Relaxed structures from a DFT study of perovskite SrZrO3; (001) film at -2% biaxial strain

They can include metastable forms, forms that only their symmetry keeps from distorting, and reference structures, such as a clean host or a free molecule. Many lattices were held, and may come from another functional. Learned potentials proposed many of the starting structures, and made any amorphous part.

A crystal, started in the perovskite structure (SrZrO3), loosely relaxed in PBEsol while clamped as a (001) film:
{"group": "Pnma", "cell": {"a": 5.668, "b": 8.296, "c": 5.668}, "sites": [["O", "4c", 0.0173, 0.25, 0.9319], ["O", "8d", 0.2012, 0.0364, 0.2987], ["Sr", "4c", 0.0314, 0.75, 0.5045], ["Zr", "4a", 0, 0, 0]]}

A crystal, started in the perovskite structure (SrZrO3), loosely relaxed in PBEsol while clamped as a (001) film:
{"group": "C2/m", "cell": {"a": 8.015, "b": 8.015, "c": 5.777, "beta": 133.7}, "sites": [["O", "4g", 0, 0.2793, 0], ["O", "4h", 0, 0.3116, 0.5], ["O", "4i", 0.1657, 0, 0.4507], ["Sr", "4i", 0.2414, 0.5, 0.9952], ["Zr", "4f", 0.25, 0.25, 0.5]]}

A crystal, started in the perovskite structure (SrZrO3), relaxed in PBEsol while clamped as a (001) film:
{"group": "P2_1/m", "cell": {"a": 5.752, "b": 8.015, "c": 5.792, "beta": 92.05}, "sites": [["O", "2e", 0.084, 0.25, 0.0324], ["O", "2e", 0.4155, 0.25, 0.5096], ["O", "4f", 0.2165, 0.5509, 0.2832], ["O", "4f", 0.2832, 0.5373, 0.7834], ["Sr", "2e", 0.0095, 0.75, 0.5315], ["Sr", "2e", 0.4938, 0.75, 0.0334], ["Zr", "2a", 0, 0, 0], ["Zr", "2d", 0.5, 0, 0.5]]}

A crystal, started in the perovskite structure (SrZrO3), relaxed in r2SCAN+rVV10 while clamped as a (001) film:
{"group": "P2_1/m", "cell": {"a": 5.775, "b": 8.036, "c": 5.8, "beta": 92.06}, "sites": [["O", "2e", 0.0819, 0.25, 0.0316], ["O", "2e", 0.4177, 0.25, 0.5062], ["O", "4f", 0.2176, 0.5501, 0.2822], ["O", "4f", 0.2822, 0.5356, 0.7825], ["Sr", "2e", 0.0081, 0.75, 0.529], ["Sr", "2e", 0.4943, 0.75, 0.0308], ["Zr", "2a", 0, 0, 0], ["Zr", "2d", 0.5, 0, 0.5]]}

A crystal, started in the perovskite structure (SrZrO3), relaxed in LDA while clamped as a (001) film:
{"group": "P2_1/m", "cell": {"a": 5.703, "b": 7.948, "c": 5.746, "beta": 92.08}, "sites": [["O", "2e", 0.0867, 0.25, 0.0338], ["O", "2e", 0.413, 0.25, 0.5114], ["O", "4f", 0.2151, 0.5524, 0.2846], ["O", "4f", 0.2845, 0.5386, 0.7848], ["Sr", "2e", 0.0102, 0.75, 0.5337], ["Sr", "2e", 0.4934, 0.75, 0.0358], ["Zr", "2a", 0, 0, 0], ["Zr", "2d", 0.5, 0, 0.5]]}
